Relaxed point defects in CaBi2Ta2O9 (Cmc21)

Each is one defect in a periodic cell, named by the atoms that it adds and removes. Nearby atoms may have rearranged, and its site needn't be the most stable one. Unless it was free, the lattice is the bulk crystal's, which may come from another functional.

O in place of one Bi atom (Bi15Ca8O73Ta16, charge +2, atomic moments summing to 0.9 μB), loosely relaxed in r2SCAN:
112
Lattice="0 0 -10.9812 0 -10.8693 -5.4906 -12.5506 2.7173 -5.4906" pbc="T T T"
O -10.785 -8.374 -20.7
Ta -10.431 -6.809 -19.393
O -8.656 -7.188 -19.028
O -10.442 -5.143 -18.392
O -11.048 -2.537 -17.952
O -11.074 -7.99 -17.949
O -6.234 -8.105 -17.707
O -12.547 -4.517 -16.821
O -8.682 -3.645 -16.805
O -12.504 0.959 -16.803
Ta -10.531 -4.114 -16.676
Bi -7.534 -6.831 -16.341
Bi -5.079 -9.649 -16.201
O -2.176 -8.454 -15.653
O -10.343 -0.295 -15.671
O -10.312 -5.726 -15.618
O -11.055 -8.375 -15.219
O -10.998 -2.915 -15.207
O -6.302 -8.157 -15.013
O -6.309 -5.446 -15.039
O -6.291 -2.71 -14.976
O -0.01 -9.161 -14.118
O -12.515 -6.405 -14.117
O -3.896 -9.98 -13.991
O -8.696 -7.529 -14.013
O -3.894 -4.415 -14.001
O -8.66 -1.744 -13.99
Ta -2.056 -9.526 -13.926
Ta -10.524 -6.834 -13.929
Ta -2.038 -4.065 -13.932
Ta -10.51 -1.369 -13.926
Ca -12.528 1.399 -13.789
Ca -0.001 -6.824 -13.743
Bi -4.893 -6.563 -13.462
Bi -7.548 -3.966 -13.506
Bi -5.079 -1.133 -13.485
Bi -7.351 -9.167 -13.386
Bi -7.716 1.577 -13.306
O -2.158 -7.888 -12.902
O -10.332 -5.223 -12.893
O -2.118 -2.438 -12.887
O -10.404 0.284 -12.929
O -1.533 -5.247 -12.466
O -11.004 -2.558 -12.475
O -11.023 -7.976 -12.449
O -5.96 -8.151 -12.312
O -6.186 -5.252 -12.348
O -6.297 -2.635 -12.239
O -6.368 0.058 -12.178
O -3.869 -6.314 -11.329
O -8.682 -3.6 -11.256
O -8.7 1.751 -11.325
Ta -2.061 -6.805 -11.189
Ta -10.478 -4.143 -11.184
Ta -2.103 -1.369 -11.179
O -3.929 -0.964 -11.198
Ta -10.564 1.324 -11.192
Ca -0.025 -9.564 -11.017
Ca -12.531 -6.874 -10.967
Ca -0.008 -4.11 -10.992
Bi -5.034 -4.078 -10.917
Bi -4.921 -9.709 -10.803
Bi -7.69 -1.559 -10.727
O -6.715 -6.8 -10.258
O -2.182 -8.434 -10.152
O -2.181 -3.01 -10.167
O -10.392 -0.316 -10.194
O -10.376 -5.712 -10.105
O -1.563 -5.637 -9.71
O -11.042 -2.948 -9.737
O -1.554 -0.218 -9.71
O -6.335 -7.893 -9.574
O -6.324 -5.664 -9.581
O -6.324 -2.816 -9.539
O -6.518 0.093 -9.352
O -0.01 -3.654 -8.627
O -3.906 -9.897 -8.458
O -8.712 -1.851 -8.489
Ta -10.562 -1.39 -8.461
Ta -2.075 -9.516 -8.437
O -3.907 -4.539 -8.445
Ta -2.074 -4.076 -8.443
Ca 0 -6.774 -8.277
Bi -5.05 -1.219 -7.994
Bi -7.659 -3.871 -7.901
Bi -4.78 -6.603 -7.801
O -10.536 0.238 -7.476
O -2.167 -7.864 -7.436
O -2.219 -2.432 -7.432
O -1.546 -5.248 -6.972
O -1.563 0.183 -6.955
O -6.246 -5.366 -6.767
O -6.319 -2.61 -6.74
O -6.306 0.096 -6.75
O -8.618 1.511 -6.192
O -0.004 -7.258 -5.903
O -0.04 -1.812 -5.897
O -3.866 -6.378 -5.789
O -3.925 -0.88 -5.816
Ta -10.508 1.297 -5.752
Ta -1.991 -6.841 -5.683
Ta -2.058 -1.392 -5.719
Ca -0.005 -4.145 -5.548
Bi -5.019 -4.123 -5.22
Bi -7.62 -1.417 -5.189
O -2.208 -2.993 -4.68
O -1.57 -5.657 -4.216
O -1.591 -0.205 -4.226
O -6.297 0.049 -4.03
O -0.037 -3.674 -3.21
Ca -0.037 -1.346 -2.758
O -1.561 0.189 -1.462

O in place of one Bi atom (Bi15Ca8O73Ta16, charge -2, atomic moments summing to 0.9 μB), loosely relaxed in r2SCAN:
112
Lattice="0 0 -10.9812 0 -10.8693 -5.4906 -12.5506 2.7173 -5.4906" pbc="T T T"
O -10.886 -8.344 -20.649
Ta -10.486 -6.782 -19.368
O -8.719 -7.19 -19.009
O -10.477 -5.116 -18.37
O -6.284 -8.065 -17.881
O -11.102 -7.959 -17.898
O -11.021 -2.504 -17.906
Ta -10.5 -4.079 -16.653
O -8.685 -3.683 -16.67
Bi -5.033 -9.631 -16.329
Bi -7.551 -6.872 -16.319
O -2.168 -8.441 -15.626
O -10.436 -5.715 -15.627
O -10.421 -0.295 -15.642
O -11.011 -8.361 -15.162
O -11.028 -2.913 -15.165
O -6.271 -8.168 -15.145
O -6.323 -5.463 -15.008
O -6.304 -2.758 -15.024
O -0.026 -9.117 -14.082
O -12.548 -0.932 -14.094
O -3.889 -9.979 -13.976
O -8.676 -7.208 -14.035
O -3.888 -4.427 -14.027
O -8.665 -1.73 -13.985
Ta -2.073 -9.515 -13.905
Ta -10.491 -6.779 -13.9
Ta -2.053 -4.06 -13.91
Ta -10.493 -1.35 -13.912
Ca -0.009 -6.785 -13.707
Ca -12.535 1.398 -13.743
Bi -5.059 -1.151 -13.568
Bi -5.036 -6.684 -13.516
Bi -7.549 -3.968 -13.515
Bi -7.747 1.585 -13.399
O -2.195 -7.869 -12.882
O -10.388 -5.145 -12.879
O -2.154 -2.413 -12.899
O -10.397 0.308 -12.91
O -6.055 -8.3 -12.451
O -10.999 -7.94 -12.416
O -1.552 -5.216 -12.425
O -11.002 -2.512 -12.425
O -6.253 -5.322 -12.342
O -6.33 -2.617 -12.283
O -6.332 0.1 -12.312
O -0.05 -7.194 -11.327
O -3.883 -6.31 -11.283
O -0.014 -1.761 -11.325
O -8.69 1.756 -11.294
Ta -2.072 -6.801 -11.165
Ta -10.484 -4.108 -11.151
O -8.686 -3.603 -11.209
Ta -2.069 -1.371 -11.168
O -3.891 -0.927 -11.236
Ta -10.553 1.349 -11.163
Bi -4.942 -9.79 -11.081
Ca -0.028 -9.518 -10.957
Ca -0.002 -4.087 -10.964
Ca -12.538 -6.837 -10.948
Bi -5.091 -4.29 -10.824
Bi -7.609 -1.472 -10.818
O -10.411 -0.29 -10.164
O -2.21 -8.421 -10.122
O -10.39 -5.697 -10.082
O -2.175 -3.003 -10.142
O -6.868 -8.275 -9.858
O -5.569 -7.945 -9.727
O -1.604 -5.625 -9.66
O -11.032 -2.921 -9.683
O -1.554 -0.205 -9.674
O -6.354 -2.738 -9.564
O -6.265 -0.067 -9.605
O -6.215 -5.38 -9.364
O -0.01 -9.092 -8.599
O -8.691 -1.744 -8.496
O -3.878 -9.971 -8.384
Ta -2.08 -9.502 -8.404
Ta -2.042 -4.043 -8.407
Ta -10.515 -1.355 -8.43
O -3.878 -4.366 -8.287
Ca -0.011 -6.764 -8.22
Bi -5.056 -1.328 -8.175
Bi -7.52 -4.027 -8.112
Bi -4.922 -6.495 -7.957
Bi -7.562 1.546 -8.014
O -2.181 -7.854 -7.389
O -2.085 -2.379 -7.431
O -10.512 0.281 -7.438
O -1.535 -5.233 -6.927
O -6.313 -0.076 -6.887
O -1.581 0.224 -6.902
O -6.292 -2.707 -6.833
O -6.306 -5.368 -6.692
O -0.001 -7.227 -5.857
O -0.002 -1.796 -5.86
O -8.661 1.524 -5.948
O -3.902 -1.055 -5.789
Ta -2.05 -6.809 -5.658
O -3.872 -6.34 -5.661
Ta -2.056 -1.39 -5.688
Ta -10.461 1.336 -5.702
Ca -0.001 -4.126 -5.48
Bi -7.544 -1.484 -5.336
Bi -5.007 -4.175 -5.231
O -2.154 -3.02 -4.681
O -1.539 -5.647 -4.175
O -1.579 -0.2 -4.196
O -6.236 -0.03 -4.16
O -0.031 -3.649 -3.152
Ca -0.017 -1.328 -2.714
O -1.534 0.214 -1.428

O in place of one Bi atom (Bi15Ca8O73Ta16, charge -4, atomic moments summing to 0.9 μB), loosely relaxed in r2SCAN:
112
Lattice="0 0 -10.9812 0 -10.8693 -5.4906 -12.5506 2.7173 -5.4906" pbc="T T T"
O -11.407 -8.274 -20.641
Ta -10.362 -6.907 -19.48
Bi -7.555 -9.196 -19.224
Ca -12.506 -4.063 -19.214
O -8.602 -7.052 -18.834
O -10.477 -5.207 -18.381
O -11.022 -8.003 -17.954
O -10.999 -2.53 -17.927
O -6.219 -8.057 -17.779
O -12.545 0.964 -16.824
Ta -10.464 -4.12 -16.725
O -8.653 -3.706 -16.737
Ca -12.51 -6.817 -16.486
Ca -12.497 -1.354 -16.462
Bi -4.996 -9.585 -16.371
Bi -7.567 -6.907 -16.443
O -2.14 -8.421 -15.628
O -10.392 -5.713 -15.62
O -10.44 -0.222 -15.589
O -11.018 -8.341 -15.165
O -10.975 -2.912 -15.197
O -6.223 -8.147 -15.119
O -6.287 -5.455 -15.066
O -6.264 -2.759 -15.092
O -12.527 -6.371 -14.085
O -12.538 -0.953 -14.085
O -0.039 -9.054 -14.042
O -8.657 -7.238 -14.008
O -3.855 -4.451 -14.04
O -8.643 -1.741 -14.002
O -3.874 -9.911 -13.937
Ta -2.031 -9.475 -13.889
Ta -10.457 -6.783 -13.905
Ta -2.034 -4.059 -13.915
Ta -10.464 -1.36 -13.93
Ca -12.506 -4.037 -13.717
Bi -5.054 -6.675 -13.583
Bi -7.497 -3.939 -13.588
Bi -4.992 -1.136 -13.578
O -2.207 -7.827 -12.875
O -10.357 -5.148 -12.879
O -2.12 -2.415 -12.911
O -10.378 0.255 -12.85
O -6.171 -8.202 -12.419
O -10.944 -7.929 -12.379
O -6.206 -5.28 -12.399
O -1.554 -5.207 -12.4
O -10.981 -2.524 -12.434
O -6.283 -2.593 -12.34
O -6.253 0.093 -12.319
O -0.025 -7.206 -11.329
O -12.509 -4.475 -11.338
O -3.86 -0.952 -11.329
Ta -2.05 -6.795 -11.16
O -3.889 -6.366 -11.151
Ta -10.443 -4.084 -11.15
O -8.649 -3.581 -11.241
Ta -2.028 -1.364 -11.167
Ta -10.477 1.359 -11.177
O -8.67 1.806 -11.139
Ca -12.508 -1.388 -10.965
Bi -5.099 -9.483 -10.919
Bi -5.045 -4.256 -10.855
Bi -7.506 -1.429 -10.865
O -2.162 -8.428 -10.123
O -10.347 -5.703 -10.087
O -2.137 -3 -10.146
O -10.394 -0.269 -10.126
O -9.172 -8.422 -9.856
O -1.547 -5.634 -9.656
O -10.958 -2.911 -9.676
O -1.643 -0.203 -9.656
O -6.281 -2.714 -9.61
O -6.204 -0.029 -9.612
O -6.104 -8.199 -9.46
O -6.253 -5.365 -9.48
O -12.548 -0.936 -8.627
O -3.848 -9.931 -8.352
Ta -2.037 -9.495 -8.411
O -3.861 -4.426 -8.418
Ta -2.043 -4.059 -8.42
O -8.64 -1.686 -8.44
Ta -10.461 -1.301 -8.396
Bi -5.039 -6.653 -8.203
Bi -7.475 -3.984 -8.163
Ca -0.05 -1.353 -8.188
Ca -12.514 1.384 -8.187
Bi -4.944 -1.189 -8.09
Bi -7.539 1.539 -8.121
O -2.114 -7.85 -7.385
O -2.117 -2.405 -7.413
O -10.485 0.276 -7.342
O -1.529 -5.216 -6.914
O -6.23 -2.68 -6.865
O -6.26 0.003 -6.858
O -1.552 0.227 -6.902
O -6.275 -5.381 -6.811
O -8.549 1.3 -6.08
O -0.004 -1.78 -5.838
O -3.882 -0.997 -5.799
Ta -2.046 -6.782 -5.671
O -3.854 -6.354 -5.651
Ta -2.06 -1.37 -5.665
Ta -10.437 1.468 -5.555
Ca -0.03 -9.491 -5.461
Bi -7.5 -1.464 -5.416
Bi -4.987 -4.219 -5.331
O -2.149 -3.012 -4.671
O -1.502 -5.638 -4.176
O -1.563 -0.202 -4.169
O -6.296 -0.018 -4.149
O -1.499 0.221 -1.428

Ca in place of one O atom (Bi16Ca9O71Ta16, charge +2), loosely relaxed in r2SCAN:
112
Lattice="0 0 -10.9812 0 -10.8693 -5.4906 -12.5506 2.7173 -5.4906" pbc="T T T"
O -11.053 -8.398 -20.694
Ta -10.754 -6.855 -19.496
O -10.109 -5.385 -18.389
O -11.012 -7.994 -17.97
O -10.946 -2.589 -17.981
O -6.533 -7.899 -17.919
O -12.472 -4.55 -16.942
O -8.639 -3.645 -16.772
Ta -10.459 -4.129 -16.668
Ca -12.532 -1.433 -16.488
Bi -4.973 -9.668 -16.301
Bi -7.645 -7.004 -15.89
O -10.412 -0.33 -15.659
O -2.161 -8.446 -15.648
O -10.338 -5.747 -15.623
O -11.022 -8.361 -15.19
O -10.951 -2.971 -15.199
O -6.253 -8.263 -14.972
O -6.278 -2.803 -14.999
O -6.261 -5.517 -14.948
O -0.002 -9.004 -14.153
O -12.52 -6.384 -14.074
O -12.54 -1 -14.118
O -3.919 -9.899 -14.004
O -8.639 -1.758 -13.98
Ta -2.103 -9.514 -13.934
O -8.665 -7.254 -13.949
Ta -10.544 -6.796 -13.898
O -3.904 -4.506 -13.915
Ta -2.102 -4.065 -13.903
Ta -10.479 -1.373 -13.914
Ca -0.038 -6.675 -13.762
Ca -12.534 -4.045 -13.717
Bi -7.679 1.542 -13.638
Bi -7.519 -3.95 -13.482
Bi -4.971 -1.199 -13.532
Bi -4.982 -6.676 -13.437
O -2.153 -7.877 -12.915
O -10.377 -5.167 -12.882
O -2.186 -2.43 -12.882
O -10.392 0.265 -12.902
O -10.998 -7.966 -12.419
O -1.535 -5.249 -12.441
O -10.984 -2.539 -12.441
O -6.267 -8.146 -12.294
O -6.262 -5.368 -12.261
O -6.25 -2.625 -12.283
O -6.247 0.085 -12.273
O -0.019 -1.804 -11.355
O -12.545 -4.479 -11.329
Ta -2.038 -6.824 -11.193
O -3.87 -6.425 -11.211
Ta -10.444 -4.095 -11.179
O -8.635 -3.636 -11.217
Ta -2.057 -1.379 -11.171
O -3.87 -0.859 -11.198
Ta -10.5 1.32 -11.169
O -8.682 1.762 -11.138
Ca -0.007 -9.57 -10.959
Bi -7.474 -1.368 -10.913
Bi -5.009 -9.59 -10.793
Bi -7.713 -7.069 -10.787
Bi -5.089 -4.314 -10.696
O -2.095 -8.445 -10.152
O -10.363 -5.739 -10.15
O -10.424 -0.318 -10.172
O -2.178 -2.995 -10.132
O -1.505 -5.657 -9.722
O -10.957 -2.923 -9.687
O -1.521 -0.175 -9.7
O -6.337 -8.301 -9.605
O -6.242 -2.665 -9.575
O -6.397 -5.59 -9.45
O -6.229 -0.04 -9.545
O -12.546 -0.977 -8.595
O -3.864 -4.576 -8.502
Ta -10.55 -1.341 -8.453
O -3.9 -9.897 -8.441
Ta -2.081 -9.508 -8.437
Ta -2.036 -4.096 -8.444
O -8.624 -1.564 -8.424
Ca -0.041 -1.426 -8.252
Bi -7.578 -3.413 -8.065
Bi -4.88 -1.161 -8.003
Bi -7.512 1.368 -8.005
Bi -4.86 -6.613 -7.93
Ca -7.901 -6.165 -7.697
O -2.128 -7.873 -7.409
O -2.148 -2.47 -7.41
O -10.458 0.294 -7.435
O -1.54 -5.252 -6.953
O -1.526 0.203 -6.987
O -6.145 -5.236 -6.792
O -6.214 0.083 -6.789
O -6.205 -2.517 -6.739
O -0.013 -1.786 -5.876
O -3.882 -6.404 -5.798
O -3.858 -0.931 -5.835
O -8.679 1.681 -5.756
Ta -2.03 -6.812 -5.684
Ta -2.043 -1.385 -5.689
Ta -10.53 1.278 -5.719
Ca -0.056 -9.524 -5.604
Ca -0.01 -4.123 -5.508
Bi -5.005 -4.22 -5.251
Bi -7.538 -1.461 -5.183
O -2.169 -2.985 -4.625
O -1.588 -5.616 -4.208
O -1.564 -0.191 -4.216
O -6.203 -0.104 -4.066
Ca -0.038 -1.343 -2.765
O -1.544 0.179 -1.484

Ca in place of one O atom (Bi16Ca9O71Ta16, charge +4), loosely relaxed in r2SCAN:
112
Lattice="0 0 -10.9812 0 -10.8693 -5.4906 -12.5506 2.7173 -5.4906" pbc="T T T"
O -10.895 -8.189 -20.84
O -12.534 -6.363 -19.659
Ta -10.478 -6.763 -19.372
O -10.456 -5.133 -18.348
O -10.996 -7.95 -17.965
O -11.021 -2.488 -17.927
O -6.208 -8.044 -17.727
O -8.655 -3.624 -16.77
Ta -10.49 -4.011 -16.696
Bi -7.467 -6.873 -16.323
Bi -4.987 -9.584 -16.221
O -10.386 -0.323 -15.655
O -2.201 -8.429 -15.642
O -10.366 -5.669 -15.649
O -10.997 -8.339 -15.249
O -10.995 -2.916 -15.159
O -6.276 -2.739 -15.06
O -6.242 -8.138 -15.01
O -6.272 -5.407 -15.016
Ta -10.597 -6.815 -14.122
O -3.905 -9.916 -13.989
O -3.888 -4.429 -14.013
O -8.636 -1.785 -14.048
O -12.511 -0.999 -14.037
Ta -2.07 -9.496 -13.925
Ta -2.04 -4.059 -13.926
Ta -10.457 -1.357 -13.94
Ca -12.548 1.384 -13.774
O -8.765 -7.173 -13.74
Ca -0.041 -6.762 -13.659
Bi -7.48 -3.935 -13.711
Bi -4.88 -6.574 -13.592
Bi -5.01 -1.18 -13.514
Bi -7.492 1.591 -13.502
O -2.146 -7.87 -12.883
O -2.152 -2.445 -12.876
O -10.347 0.301 -12.945
O -10.366 -5.222 -12.755
O -11.122 -7.974 -12.516
O -1.583 -5.23 -12.438
O -10.861 -2.536 -12.388
O -6.048 -8.104 -12.288
O -6.181 -5.295 -12.293
O -6.364 -2.668 -12.272
O -6.291 0.078 -12.238
Ca -9.472 -6.945 -11.472
O -12.515 0.978 -11.378
O -0.037 -7.149 -11.268
O -3.943 -6.361 -11.306
O -0.014 -1.788 -11.295
O -8.632 1.789 -11.309
Ta -2.124 -6.79 -11.178
Ta -10.87 -4.092 -11.212
Ta -2.131 -1.405 -11.164
O -3.961 -1.028 -11.206
Ta -10.454 1.317 -11.246
Ca -0.058 -9.497 -11.069
Ca -0.068 -4.148 -10.953
Bi -4.958 -3.984 -10.907
Bi -4.839 -9.751 -10.785
Bi -7.483 -1.316 -10.765
Bi -6.853 -6.855 -10.671
O -10.357 -0.275 -10.177
O -2.231 -8.4 -10.113
O -2.191 -3.015 -10.102
O -10.172 -5.439 -10.042
O -1.686 -5.598 -9.675
O -11.056 -2.881 -9.723
O -1.596 -0.209 -9.702
O -6.297 -2.743 -9.591
O -5.957 -5.358 -9.485
O -6.289 -0.015 -9.528
O -5.921 -8.217 -9.398
O -0.025 -9.051 -8.621
O -3.891 -10.015 -8.491
O -8.638 -7.168 -8.475
O -8.684 -1.81 -8.495
Ta -10.509 -1.349 -8.466
Ta -2.088 -9.507 -8.423
Ca -0.121 -6.743 -8.4
Ta -2.063 -4.047 -8.37
O -3.874 -4.378 -8.121
Bi -7.54 -3.881 -7.982
Bi -4.96 -1.207 -8.023
Bi -7.492 1.569 -7.962
Bi -4.826 -6.554 -7.903
O -10.424 0.298 -7.462
O -2.227 -7.878 -7.367
O -2.058 -2.378 -7.42
O -1.551 0.225 -6.961
O -1.502 -5.297 -6.923
O -6.266 -2.617 -6.791
O -6.24 0.068 -6.783
O -6.27 -5.356 -6.739
O -0.055 -7.33 -5.855
O -8.729 1.776 -5.853
O -3.877 -1.007 -5.789
Ta -2.156 -6.781 -5.656
Ta -2.011 -1.362 -5.697
Ta -10.568 1.221 -5.745
O -3.958 -6.352 -5.622
Ca -0.17 -9.692 -5.5
Ca -0.028 -4.02 -5.522
Bi -4.974 -4.108 -5.328
Bi -7.536 -1.397 -5.315
O -2.118 -2.985 -4.671
O -1.546 -5.654 -4.2
O -1.542 -0.153 -4.231
O -6.243 -0.045 -4.057
O -0.004 -3.656 -3.146
Ca -0.051 -1.341 -2.776
O -1.619 0.16 -1.466

Ca in place of one O atom (Bi16Ca9O71Ta16, charge +3, atomic moments summing to 0.5 μB), loosely relaxed in r2SCAN:
112
Lattice="0 0 -10.9812 0 -10.8693 -5.4906 -12.5506 2.7173 -5.4906" pbc="T T T"
O -10.929 -8.232 -20.811
Ta -10.493 -6.77 -19.368
O -10.43 -5.129 -18.368
O -11 -7.948 -17.947
O -11.017 -2.489 -17.935
O -6.219 -8.037 -17.733
O -8.66 -3.627 -16.785
Ta -10.493 -4.021 -16.699
Bi -7.462 -6.863 -16.308
Bi -5.014 -9.625 -16.236
O -10.359 -5.685 -15.669
O -10.362 -0.332 -15.673
O -2.161 -8.413 -15.638
O -10.991 -8.354 -15.237
O -10.994 -2.916 -15.172
O -6.252 -8.153 -15.011
O -6.269 -5.442 -15.001
O -6.296 -2.744 -15.014
O -0.006 -9.102 -14.111
Ta -10.591 -6.803 -14.115
O -12.524 -0.955 -14.092
O -3.91 -9.919 -14.003
O -3.877 -4.438 -14.017
O -8.654 -1.799 -13.978
Ta -2.081 -9.495 -13.92
Ta -2.034 -4.051 -13.924
Ta -10.474 -1.342 -13.946
O -8.76 -7.167 -13.732
Ca -0.025 -6.772 -13.684
Bi -4.885 -6.583 -13.612
Bi -7.539 -3.913 -13.535
Bi -5.016 -1.195 -13.524
Bi -7.483 1.578 -13.511
O -10.365 0.314 -12.956
O -2.168 -7.863 -12.888
O -2.156 -2.427 -12.893
O -10.425 -5.236 -12.802
O -11.121 -7.963 -12.502
O -1.578 -5.229 -12.441
O -10.968 -2.499 -12.428
O -6.037 -8.121 -12.302
O -6.13 -5.306 -12.271
O -6.302 0.075 -12.262
O -6.291 -2.653 -12.244
Ca -9.478 -6.918 -11.457
O -12.522 0.971 -11.377
O -0.023 -7.168 -11.305
O -0.009 -1.804 -11.319
O -8.639 1.793 -11.323
Ta -2.106 -6.793 -11.174
O -3.922 -6.347 -11.246
Ta -10.761 -4.037 -11.222
Ta -2.109 -1.381 -11.174
O -3.938 -0.994 -11.209
Ta -10.453 1.319 -11.237
Ca -0.065 -9.51 -11.066
Ca -0.057 -4.147 -10.969
Bi -4.844 -9.76 -10.777
Bi -4.898 -4.029 -10.832
Bi -7.531 -1.426 -10.765
Bi -6.852 -6.853 -10.697
O -10.347 -0.281 -10.179
O -2.218 -8.413 -10.131
O -10.391 -5.517 -10.056
O -2.188 -3.007 -10.136
O -1.63 -5.604 -9.684
O -11.014 -2.871 -9.722
O -1.581 -0.197 -9.706
O -5.99 -5.373 -9.467
O -6.268 -2.747 -9.546
O -6.309 -0.038 -9.529
O -5.923 -8.215 -9.408
O -0.03 -9.06 -8.658
O -8.658 -7.148 -8.555
O -12.545 -0.932 -8.63
O -3.882 -9.999 -8.495
O -8.667 -1.792 -8.463
Ta -10.494 -1.337 -8.454
Ta -2.079 -9.501 -8.427
Ca -0.085 -6.744 -8.35
Ta -2.049 -4.036 -8.397
O -3.875 -4.381 -8.267
Ca -0.001 -1.316 -8.273
Bi -7.545 -3.896 -7.992
Bi -4.992 -1.219 -8.036
Bi -7.491 1.551 -7.971
Bi -4.827 -6.557 -7.896
O -10.41 0.314 -7.466
O -2.208 -7.869 -7.378
O -2.079 -2.379 -7.425
O -1.581 0.221 -6.95
O -1.528 -5.256 -6.935
O -6.275 -2.626 -6.777
O -6.255 0.055 -6.775
O -6.269 -5.353 -6.734
O -0.024 -7.246 -5.906
O -3.888 -1.021 -5.751
O -8.737 1.801 -5.844
Ta -2.115 -6.772 -5.664
Ta -2.027 -1.371 -5.692
Ta -10.567 1.233 -5.737
O -3.924 -6.342 -5.643
Ca -0.141 -9.611 -5.482
Ca -0.03 -4.029 -5.509
Bi -5.004 -4.11 -5.271
Bi -7.535 -1.434 -5.3
O -2.118 -3 -4.676
O -1.525 -5.643 -4.201
O -1.549 -0.17 -4.225
O -6.254 -0.041 -4.052
Ca -0.039 -1.328 -2.775
O -1.588 0.185 -1.46

Ca in place of one O atom (Bi16Ca9O71Ta16, charge +1, atomic moments summing to 0.8 μB), loosely relaxed in r2SCAN:
112
Lattice="0 0 -10.9812 0 -10.8693 -5.4906 -12.5506 2.7173 -5.4906" pbc="T T T"
O -11.062 -8.381 -20.675
Ta -10.77 -6.862 -19.474
O -10.107 -5.412 -18.316
O -6.605 -7.839 -17.97
O -10.964 -2.606 -17.966
O -11.102 -8.016 -17.937
O -12.493 -4.556 -16.933
O -8.631 -3.626 -16.764
Ta -10.449 -4.123 -16.693
Ca -12.492 -1.431 -16.484
Bi -4.96 -9.696 -16.329
Bi -7.656 -7 -15.954
O -2.163 -8.457 -15.645
O -10.358 -5.716 -15.567
O -10.391 -0.282 -15.585
O -11.041 -8.368 -15.166
O -10.959 -2.963 -15.19
O -6.272 -8.268 -15.031
O -6.238 -5.528 -14.983
O -6.288 -2.821 -15.01
O -0.012 -8.999 -14.121
O -12.544 -6.388 -14.063
O -3.92 -9.888 -14.003
O -8.63 -1.82 -13.967
Ta -2.096 -9.516 -13.923
O -8.656 -7.255 -13.944
Ta -10.538 -6.82 -13.918
O -3.902 -4.522 -13.9
Ta -2.092 -4.064 -13.892
Ta -10.472 -1.399 -13.932
Ca -0.028 -6.67 -13.756
Ca -12.502 -4.057 -13.704
Bi -7.94 1.714 -13.686
Bi -4.933 -6.663 -13.513
Bi -7.54 -3.947 -13.507
Bi -4.956 -1.199 -13.542
O -2.16 -7.872 -12.917
O -2.186 -2.433 -12.867
O -10.398 -5.242 -12.797
O -10.406 0.215 -12.844
O -6.266 -8.113 -12.369
O -11.031 -7.992 -12.416
O -1.529 -5.243 -12.427
O -10.986 -2.57 -12.422
O -6.255 -5.418 -12.274
O -6.244 -2.669 -12.307
O -6.202 0.017 -12.242
O -12.544 -4.495 -11.285
O -8.61 -3.662 -11.254
O -0.031 -1.806 -11.315
Ta -2.024 -6.829 -11.186
O -3.86 -6.413 -11.238
Ta -10.421 -4.1 -11.173
Ta -10.527 1.333 -11.185
O -8.705 1.802 -11.176
Ta -2.039 -1.391 -11.148
O -3.851 -0.861 -11.13
Bi -7.567 -7.013 -11.002
Ca -12.534 -1.425 -11
Bi -7.442 -1.356 -10.97
Ca -0.007 -9.564 -10.945
Bi -5.011 -9.604 -10.748
Bi -5.051 -4.305 -10.709
O -2.117 -8.454 -10.15
O -2.182 -3.013 -10.122
O -10.439 -0.276 -10.117
O -10.272 -5.724 -10.044
O -6.426 -8.286 -9.665
O -1.5 -5.674 -9.706
O -10.936 -2.931 -9.663
O -1.512 -0.178 -9.676
O -6.219 -2.651 -9.592
O -6.363 -5.591 -9.511
O -6.231 -0.031 -9.543
O 0 -3.733 -8.609
O -3.859 -4.601 -8.525
Ta -10.55 -1.347 -8.462
O -3.897 -9.902 -8.447
Ta -2.064 -9.511 -8.426
Ta -2.026 -4.108 -8.437
O -8.612 -1.515 -8.389
Ca -0.028 -1.438 -8.251
Bi -7.572 -3.344 -8.071
Bi -7.514 1.35 -8.067
Bi -4.86 -1.129 -7.998
Bi -4.873 -6.62 -7.927
Ca -7.908 -6.079 -7.832
O -2.132 -7.875 -7.402
O -2.166 -2.482 -7.404
O -10.495 0.232 -7.355
O -1.536 0.202 -6.973
O -1.537 -5.262 -6.939
O -6.147 -5.213 -6.823
O -6.206 0.127 -6.806
O -6.204 -2.478 -6.732
O -0.042 -1.816 -5.865
O -3.883 -6.409 -5.802
O -3.852 -0.907 -5.847
O -8.668 1.72 -5.793
Ta -2.024 -6.823 -5.676
Ta -2.04 -1.394 -5.679
Ta -10.511 1.313 -5.724
Ca -0.034 -9.536 -5.597
Bi -5.008 -4.211 -5.269
Bi -7.542 -1.438 -5.16
O -2.205 -2.989 -4.614
O -1.601 -5.624 -4.197
O -1.565 -0.206 -4.201
O -6.135 -0.16 -4.099
O -0.016 -3.706 -3.109
Ca -0.02 -1.353 -2.74
O -1.555 0.177 -1.464
